Relaxed structures: amorphous Si36Ga9As6Se49

A learned potential made each cell by melting and quenching, and DFT then relaxed it at 0 K.

A cell of the glass, with its volume free (As6Ga8Se48Si35), relaxed in r2SCAN+rVV10:
97
Lattice="13.775 0 0 0 13.775 0 0 0 13.775" pbc="T T T"
Se 5.836 13.393 0.22
Se 7.252 3.132 0.299
Se 7.287 7.193 0.508
Si 8.16 12.658 0.524
Se 13.185 0.04 0.555
Se 10.629 4.175 0.59
Si 13.61 6.746 0.615
Se 0.7 2.975 0.677
Si 9.88 9.287 0.945
Se 2.508 12.001 0.856
Si 9.29 2.424 1.088
Si 5.362 8.238 1.142
Si 11.569 10.888 1.144
Ga 1.607 8.218 1.2
Se 3.668 6.657 1.356
Si 11.142 13.176 1.437
Si 6.176 1.603 1.568
Si 0.633 12.576 2.016
Se 4.226 2.432 2.216
Si 12.124 6.846 2.427
Si 13.566 3.54 2.715
Si 11.46 4.618 2.703
Se 8.031 12.179 2.73
Si 9.97 7.935 2.892
Se 13.131 10.816 2.868
Se 5.247 9.228 3.178
Si 7.479 0.586 3.282
Se 8.456 6.387 3.284
As 9.31 2.103 3.434
Si 11.099 0.509 3.6
Se 1.693 8.588 3.7
Se 1.329 0.006 3.791
Se 1.275 4.959 3.827
As 3.818 7.306 3.77
Si 13.311 1.487 3.908
Si 0.032 6.879 4.09
Ga 4.956 2.371 4.537
Ga 10.264 4.944 4.81
Se 10.423 9.131 4.793
Se 6.03 0.276 4.957
Se 6.265 4.588 5.009
Se 10.494 13.275 5.599
Se 3.048 2.834 5.807
Si 10.943 7.104 5.868
Se 13.535 1.94 6.115
Si 11.621 3.236 6.169
Si 8.325 4.33 6.22
Se 3.895 10.952 6.227
Se 13.243 7.215 6.265
Ga 4.343 4.646 6.571
Se 3.138 6.681 6.671
Se 6.839 8.419 6.81
Si 10.242 1.475 6.865
Se 8.076 2.207 7.059
Si 5.619 10.16 7.559
Se 10.137 7.422 8.005
As 4.08 0.728 8.068
Se 12.046 4.398 8.104
Se 7.137 11.835 8.128
Si 8.629 5.675 8.234
Se 0.642 10.08 8.264
Si 2.857 10.816 8.269
Se 5.467 4.005 8.725
Si 6.891 7.181 8.814
Se 10.757 0.915 9.04
Ga 2.656 6.372 9.02
Si 5.855 13.371 9.231
Si 2.903 12.928 9.333
Se 1.608 4.095 9.371
Se 4.388 9.516 9.364
Si 10.978 3.142 9.643
Si 4.952 6.093 9.617
Ga 3.623 2.658 9.676
Ga 1.236 8.065 10.042
Se 9.069 4.402 10.145
Se 0.864 13.511 10.078
Si 0.364 11.27 10.329
Se 7.64 8.557 10.534
Se 7.193 0.901 10.584
Se 12.854 7.013 10.65
Se 4.556 12.363 11.009
Se 12.042 11.276 11.161
Ga 0.054 4.654 11.332
As 2.005 10.021 11.403
Se 12.23 2.879 11.514
Se 5.387 5.772 11.836
Si 5.358 0.627 11.911
Se 3.858 2.256 12.099
Si 6.347 7.785 12.253
Si 12.518 7.978 12.76
Se 10.258 7.783 12.991
Se 4.923 9.452 13.054
Si 12.891 10.303 13.087
Se 8.538 10.681 13.275
As 1.241 5.074 13.43
As 9.77 0.446 13.565
Si 1.396 10.234 13.655

A cell of the glass, with its volume free (As6Ga10Se49Si36), relaxed in r2SCAN+rVV10:
101
Lattice="13.8252 0 0 0 13.8252 0 0 0 13.8252" pbc="T T T"
Se 2.109 2.496 0.13
Se 11.29 8.859 0.195
Si 1.682 0.224 0.449
Si 3.338 11.071 0.497
Si 11.821 12.772 0.575
Se 8.27 1.977 0.878
Se 1.23 10.25 0.897
Se 7.504 12.014 0.934
Se 3.852 7.157 1.384
Si 6.169 7.056 1.458
Si 11.339 10.711 1.61
Se 6.428 4.847 1.981
Se 11.778 0.446 2.285
Se 4.484 11.355 2.418
Si 9.202 11.521 2.459
Se 1.592 0.084 2.673
Ga 1.369 2.473 2.685
As 13.194 7.54 2.872
Ga 8.627 1.58 3.211
Se 13.333 3.724 3.235
Se 9.209 7.251 3.182
Si 6.981 8.275 3.334
Si 12.785 9.861 3.402
Ga 8.182 5.051 3.514
Si 3.466 7.855 3.505
Si 9.976 13.499 3.548
Se 10.079 3.577 3.667
Si 3.276 10.127 3.945
Se 3.1 3.693 4.009
Si 7.858 10.355 4.027
Se 6.48 2.039 4.108
Si 1.305 7.172 4.334
Ga 11.361 7.263 4.573
Si 1.02 10.496 4.589
Ga 0.952 4.847 4.821
Se 5.408 7.549 4.848
Se 6.412 11.913 4.935
Se 4.031 0.345 5.19
Se 11.501 9.562 5.433
Se 10.925 13.545 5.667
Si 3.168 2.316 5.88
Se 7.551 5.203 5.889
Si 9.253 10.231 5.901
Si 4.523 10.851 5.878
Se 0.775 12.335 5.91
Si 6.912 2.94 6.126
Ga 9.735 4.022 6.075
Se 1.183 8.692 6.085
Si 3.022 12.594 6.461
Se 10.939 6.088 6.708
Si 9.576 12.251 7.045
As 1.11 2.036 7.059
Si 4.831 3.244 7.242
Se 4.312 5.492 7.153
As 8.853 2.063 7.296
As 1.085 4.502 7.25
Se 8.598 8.885 7.558
Se 4.936 9.844 7.879
Se 7.652 12.975 8.015
Ga 12.753 5.206 8.092
Se 12.478 10.573 8.522
Ga 7.158 10.645 8.55
Se 3.074 12.918 8.7
Si 2.519 1.332 8.908
Si 10.762 12.019 9.075
Se 8.042 3.381 9.165
Se 11.595 0.362 9.342
Si 4.663 6.023 9.336
As 4.696 2.194 9.367
Se 13.595 7.341 9.351
Se 6.753 6.731 9.721
Se 11.456 4.075 9.819
Se 3.246 7.743 9.893
As 1.716 4.295 10.373
Si 12.94 9.387 10.393
Si 4.067 4.166 10.567
Se 1.256 0.882 10.756
Si 1.482 6.595 10.758
Se 9.913 7.491 10.843
Se 1.061 10.417 10.929
Si 8.642 2.224 11.047
Se 7.548 10.573 10.973
Si 9.72 11.259 11.103
Si 10.764 1.144 11.367
Si 10.626 5.43 11.558
Se 7.029 0.736 11.73
Si 11.014 9.328 11.778
Si 0.855 2.799 11.947
Ga 6.7 5.897 11.964
Ga 12.303 2.919 12.075
Se 8.684 4.305 12.322
Se 4.926 4.422 12.64
Si 10.235 13.068 12.64
Si 1.821 9.273 12.735
Se 4.07 9.652 12.685
Se 0.974 7.175 12.902
Se 13.642 13.303 13.118
Se 3.458 13.079 13.236
Se 11.965 5.042 13.304
Se 7.233 7.719 13.426
Si 8.282 0.032 13.597

A cell of the glass, with its volume free (As6Ga8Se47Si35), relaxed in r2SCAN+rVV10:
96
Lattice="13.6997 0 0 0 13.6997 0 0 0 13.6997" pbc="T T T"
Si 10.683 8.522 0.009
Si 3.355 1.768 0.06
Se 1.137 1.173 0.244
Se 12.444 4.8 0.389
Si 2.248 5.179 0.8
Se 10.561 1.697 0.944
Se 9.017 5.805 0.964
Si 10.628 11.477 0.967
Si 11.139 6.534 1.232
Se 5.835 6.06 1.274
As 9.215 9.711 1.34
Se 5.728 11.106 1.407
Se 0.626 8.289 1.625
Se 4.526 1.509 1.973
Si 0.369 4.579 2.028
Ga 3.527 10.405 2.001
As 12.627 12.259 2.135
Si 0.469 2.214 2.255
Si 3.794 5.934 2.343
Si 12.208 0.903 2.474
Ga 2.984 8.176 2.775
Se 2.077 12.075 2.931
Ga 9.073 1.292 2.986
Ga 8.732 4.863 3.219
Se 8.755 12.614 3.19
Si 3.162 0.262 3.356
Se 7.461 2.843 3.448
Ga 0.131 6.586 3.539
Si 11.44 6.635 3.596
Se 3.98 4.518 4.135
Se 10.952 4.473 4.119
Se 1.497 1.586 4.213
Se 12.281 11.411 4.348
Se 11.163 1.228 4.547
Se 9.977 8.049 4.704
Si 10.445 12.673 4.72
Se 4.772 13.26 4.821
Si 8.182 6.575 4.853
Se 1.801 7.828 4.917
Se 6.211 7.861 4.902
Ga 2.596 5.674 5.685
Se 0.502 4.47 5.998
Si 4.789 0.833 6.675
Se 9.395 12.334 6.708
Se 6.405 2.475 6.788
Se 7.959 5.752 7.049
Si 6.13 7.067 7.043
Se 1.986 11.11 7.078
Se 2.942 2.08 7.17
As 4.213 5.754 7.72
Se 11.87 9.723 7.7
Si 4.683 3.391 7.922
Si 13.404 5.282 7.97
Se 11.194 5.849 7.994
Se 10.112 2.19 8.099
Se 5.459 12.898 8.135
Se 1.007 7.11 8.175
Si 11.039 11.82 8.238
As 12.811 13.495 8.37
Se 6.482 8.762 8.564
Si 3.631 11.623 8.599
Si 0.668 11.758 8.88
Si 11.141 3.926 9.206
Se 13.375 3.616 9.542
Si 4.684 9.794 9.644
Si 13.132 9.925 9.646
Se 7.298 1.12 10.139
Se 4.771 2.983 10.15
Si 4.001 6.208 10.142
Si 0.877 8.156 10.201
As 9.708 11.668 10.227
Se 2.313 12.602 10.214
Si 9.472 1.812 10.257
As 2.733 4.221 10.635
Si 3.171 8.334 10.678
Se 12.829 0.202 10.791
Si 11.296 10.092 11.094
Se 9.964 3.857 11.178
Se 6.094 6.223 11.223
Se 6.073 10.782 11.207
Si 10.587 13.662 11.17
Se 10.166 8.128 11.426
Se 0.068 6.808 11.851
Se 4.492 0.327 12.228
Si 6.72 1.189 12.338
Si 3.401 3.964 12.914
Si 5.575 4.832 13.016
Si 3.562 8.493 12.978
Ga 4.717 11.586 13.03
Se 12.262 10.305 13.208
Se 2.521 10.623 13.31
Se 7.116 3.13 13.435
Ga 6.337 8.625 13.416
Si 10.003 13.435 13.44
Si 1.639 7.216 13.534
Se 7.719 13.295 13.624

A cell of the glass, with its volume free (As6Ga10Se51Si37), relaxed in r2SCAN+rVV10:
104
Lattice="14.3582 0 0 0 14.3582 0 0 0 14.3582" pbc="T T T"
Se 4.772 10.212 0.149
Si 6.701 8.983 0.184
As 7.298 3.701 0.377
Se 5.074 13.776 0.646
Se 8.557 10.266 0.652
Se 11.173 3.864 0.81
Si 8.332 5.802 0.943
Ga 4.855 3.35 0.972
Si 13.952 6.971 1.018
Se 1.327 8.383 1.156
Ga 11.353 0.415 1.321
Se 8.873 0.512 1.363
Se 6.544 7.154 1.545
Se 12.002 8.216 1.64
Si 13.771 11.677 1.616
Se 11.497 12.283 1.746
Si 5.326 11.768 1.757
Si 4.679 1.139 2.111
Si 8.059 2.529 2.255
Se 3.394 4.851 2.285
Si 10.138 5.186 2.41
Si 7.511 11.296 2.411
Ga 14.032 9.499 2.573
Se 13.947 5.48 2.764
Se 12.633 1.592 2.915
Se 0.843 12.912 2.935
Ga 8.648 13.245 3.191
Se 2.713 1.286 3.286
Si 11.984 6.549 3.281
Si 6.382 1.625 3.588
Se 3.996 11.493 3.578
Se 9.339 3.589 3.83
Si 3.434 3.358 3.97
Si 10.828 12.806 3.988
Se 7.403 9.826 4.19
Si 12.277 0.128 4.633
Se 5.613 3.4 4.747
Se 2.815 7.449 4.714
Se 7.738 0.295 5.02
Si 13.826 9.081 4.962
Si 14.101 13.11 4.994
Si 5.727 11.088 5.06
Se 0.222 3.233 5.412
Se 12.131 7.53 5.357
Se 10.879 11.104 5.48
Si 13.151 11.112 5.932
Si 2.311 3.835 5.995
Si 6.248 13.152 6.031
Se 4.169 13.969 6.039
Si 1.444 8.63 6.153
Se 11.039 4.35 6.438
As 2.519 10.741 6.393
Si 2.817 6.086 6.548
Se 11.521 0.797 6.646
Se 0.882 14.214 6.589
As 4.715 9.786 6.795
Ga 12.855 2.783 7.117
Se 4.985 6.22 7.305
Se 7.358 3.44 7.393
Se 1.31 7.141 7.909
Ga 1.435 12.347 7.937
As 3.368 2.854 7.975
Ga 4.201 0.515 8.231
Se 13.821 10.835 8.213
Si 5.365 4.196 8.271
Si 6.874 12.986 8.265
Se 9.152 12.664 8.374
Si 10.912 5.015 8.518
Si 5.64 10.973 8.624
Se 9.145 6.378 9.068
Se 7.414 9.394 9.118
Si 13.91 3.612 9.15
Si 8.101 4.365 9.328
Se 6.262 0.419 9.457
As 12.805 5.755 9.585
Si 1.844 3.493 9.741
Se 2.685 13.616 9.721
Se 9.933 3.058 9.897
Si 8.998 11.008 9.891
Se 10.805 9.748 10.164
Se 12.673 13.656 10.424
Se 6.125 4.487 10.46
Se 4.411 10.603 10.536
Ga 12.655 11.302 10.516
Si 2.049 1.385 10.782
Si 6.468 9.956 11.232
Se 13.371 2.785 11.297
Ga 11.517 4.433 11.293
Se 7.825 11.711 11.74
Se 4.064 1.654 11.928
Se 6.591 8.06 12.428
Se 13.807 10.273 12.366
Si 13.138 14.023 12.63
Si 0.898 0.646 12.699
Se 2.608 5.25 12.682
Ga 0.382 4.363 12.832
As 13.41 6.401 13.179
Se 11.328 0.784 13.354
Si 3.328 3.229 13.448
Si 11.287 5.361 13.46
Se 9.46 6.757 13.513
Se 1.906 13.073 13.499
Si 14.147 12.137 13.639
Se 1.183 2.405 14.271

A cell of the glass, with its volume free (As6Ga8Se47Si35), relaxed in r2SCAN+rVV10:
96
Lattice="13.7836 0 0 0 13.7836 0 0 0 13.7836" pbc="T T T"
Se 9.829 0.041 0.134
Se 9.171 4.332 0.086
Si 8.696 11.841 0.184
Si 2.22 8.753 0.48
Se 12.41 9.827 0.518
Si 2.927 10.949 0.618
Se 3.937 5.464 0.768
Se 6.378 2.198 1.608
Si 1.825 5.709 1.621
Ga 12.936 7.804 1.643
Si 6.212 13.667 1.751
Se 13.2 13.325 2.244
Se 11.144 6.425 2.286
Se 9.152 11.094 2.264
As 1.422 7.857 2.491
Si 3.401 11.358 2.815
Se 4.23 13.499 3.03
Se 1.367 2.328 3.132
Se 4.789 9.589 3.146
Si 7.605 12.515 3.284
Se 11.3 2.786 3.376
Si 0.869 4.514 3.395
Si 12.308 4.85 3.474
Si 13.113 1.386 3.609
Se 8.182 5.032 3.782
Se 12.129 10.561 4.337
Si 13.54 12.35 4.287
Ga 6.296 10.91 4.476
Se 8.702 0.133 4.746
Si 1.921 11.398 4.677
Se 5.394 2.259 4.762
Se 8.072 9.082 4.759
Ga 7.392 6.816 5.131
Si 6.745 4.032 5.271
Se 12.974 0.322 5.644
Se 1.158 5.354 5.56
Si 12.64 5.654 5.65
Se 1.612 9.2 5.7
Se 5.376 5.781 5.843
Si 7.01 1.134 5.96
As 11.571 7.76 5.953
Si 13.059 9.582 6.157
Si 5.385 11.618 6.618
Si 3.053 12.071 6.617
Se 2.633 0.522 6.697
Se 8.086 2.953 6.809
Ga 7.956 9.211 7.18
Se 11.478 4.593 7.33
Se 9.787 10.74 7.468
Se 8.356 6.773 7.64
Si 10.658 6.686 7.847
Se 5.704 9.691 7.845
As 6.293 13.525 7.763
Si 1.858 10.392 7.851
Se 13.355 10.953 7.94
Si 4.283 0.96 8.24
Se 4.557 3.204 8.172
Se 9.677 0.041 8.89
Se 0.933 2.887 8.973
Si 9.599 11.607 9.545
Se 5.353 6.831 9.563
Se 9.424 3.637 9.911
Se 11.031 7.451 9.965
Ga 2.445 9.357 10.075
Se 3.429 0.076 10.197
Ga 4.761 4.311 10.295
Si 1.555 1.345 10.53
As 13.049 3.757 10.459
Se 2.504 5.241 10.628
Si 9.919 1.511 10.674
Se 7.784 10.588 10.676
Se 13.518 13.727 10.68
Se 4.205 10.786 10.764
Si 3.499 7.212 10.893
Se 0.243 9.023 10.994
Ga 6.879 7.975 11.067
Se 11.189 11.18 11.123
Si 9.097 7.054 11.169
Si 12.18 1.686 11.314
Si 8.583 4.816 11.711
Se 6.612 13.776 11.652
As 6.282 4.537 12.237
Si 9.428 10.328 12.315
Si 8.455 1.077 12.411
Se 2.2 2.3 12.539
Si 0.27 3.534 12.622
Se 9.618 8.165 13.122
Si 0.547 9.862 13.055
Ga 4.9 10.715 13.094
Se 1.303 12.027 13.182
Si 3.888 7.43 13.278
As 5.982 8.495 13.319
Se 12.367 2.277 13.532
Si 7.432 2.843 13.462
Si 6.469 12.461 13.529
Se 0.35 5.628 13.621

A cell of the glass, with its volume free (As6Ga10Se51Si37), relaxed in r2SCAN+rVV10:
104
Lattice="14.3971 0 0 0 14.3971 0 0 0 14.3971" pbc="T T T"
Se 6.578 1.893 0.067
Ga 10.827 2.299 0.28
Se 0.136 5.472 0.479
As 9.297 4.311 0.554
Se 10.306 9.563 0.689
Se 2.938 1.989 0.893
Si 12.837 6.858 1.148
Se 4.897 13.07 1.068
Se 8.672 13.177 1.173
Si 4.969 0.967 1.378
Se 0.695 12.489 1.385
Si 7.67 3.046 1.721
Si 9.962 0.535 1.816
Se 13.129 2.074 1.991
Si 6.524 6.334 2.006
Se 13.782 8.743 2.024
Se 4.515 7.41 2.152
Si 11.927 10.091 2.233
Se 7.112 10.152 2.382
Si 9.13 9.046 2.599
Si 13.124 12.112 2.575
Si 9.807 5.233 2.656
Ga 12.049 14.258 2.723
Se 6.143 4.271 2.938
Se 11.798 6.254 3.066
Ga 2.937 1.759 3.218
Si 1.779 13.293 3.192
Si 4.144 13.299 3.227
As 8.568 1.616 3.404
As 8.318 6.944 3.39
As 5.135 1.004 3.795
Si 12.262 2.625 4.007
Si 10.032 3.351 4.072
Se 10.624 9.845 4.13
Se 1.028 0.834 4.278
Si 6.829 10.932 4.491
Se 7.903 12.924 4.639
Se 13.528 11.307 4.778
Se 2.809 10.12 4.854
Si 4.595 11.603 4.851
Si 1.313 11.85 4.891
Se 11.962 0.611 5.23
Se 13.577 4.051 5.233
Se 7.58 9.174 5.815
Se 4.387 7.046 6.219
Se 9.912 3.41 6.409
Si 1.222 13.526 6.491
Se 3.273 3.579 6.777
Si 11.924 4.463 6.782
Ga 7.01 13.266 6.821
Si 13.556 0.173 6.946
Se 11.394 6.683 7.021
Se 7.584 6.003 7.204
As 4.911 12.091 7.152
Se 6.93 1.18 7.623
Si 3.218 5.717 7.67
Si 3.184 13.566 7.655
Se 1.085 6.539 7.839
Si 7.894 9.761 8.014
Se 12.177 13.103 8.022
Si 5.766 7.157 8.065
Se 8.713 11.908 8.096
Si 9.511 6.523 8.325
Si 14.276 1.881 8.384
Si 2.157 2.554 8.504
Se 1.529 12.086 8.504
Si 12.981 3.756 8.712
Se 9.647 8.685 9.083
Se 6.01 9.153 9.152
As 3.369 0.716 9.431
Si 0.276 5.17 9.519
Se 4.499 5.975 9.542
Si 5.773 0.882 9.622
Ga 8.473 2.462 9.557
Se 9.451 4.938 10.105
Si 11.97 14.077 10.103
Ga 8.449 13.055 10.309
Si 9.853 0.636 10.397
Se 1.998 3.895 10.358
Se 2.387 9.203 10.414
Si 13.978 0.791 10.456
Ga 1.36 13.597 10.458
Se 6.353 2.823 10.617
Ga 11.539 3.71 10.606
Se 13.385 10.502 10.631
Se 6.061 13.301 10.683
Se 13.873 6.517 11.179
Ga 11.971 12.185 11.623
Si 0.971 10.501 11.721
Se 9.486 11.474 11.851
Se 2.002 12.429 12.372
Se 14.17 1.841 12.484
Si 2.876 8.575 12.542
Se 9.336 0.983 12.597
Si 12.247 3.117 12.815
Si 13.141 5.303 13.049
Se 3.303 6.397 13.047
Se 4.786 9.561 13.363
Se 1.015 9.274 13.634
Ga 9.912 13.169 13.577
Se 11.556 6.861 13.665
Se 12.262 12.895 13.88
Se 6.92 6.477 14.151
Si 4.885 7.488 14.284
